Relaxed crystal structures

SrCu3O4 (P4/mmm), relaxed in r2SCAN+U:
{"group": "P4/mmm", "cell": {"a": 5.476, "c": 3.547}, "sites": [["Sr", "1a", 0, 0, 0], ["Cu", "2e", 0, 0.5, 0.5], ["Cu", "1d", 0.5, 0.5, 0.5], ["O", "4k", 0.2502, 0.2502, 0.5]]}

CuO (Cccm), relaxed in r2SCAN:
{"group": "Cccm", "cell": {"a": 2.945, "b": 5.095, "c": 15.607}, "sites": [["Cu", "4d", 0, 0.5, 0], ["Cu", "8k", 0.25, 0.25, 0.1667], ["O", "4a", 0, 0, 0.25], ["O", "8i", 0, 0, 0.0835]]}
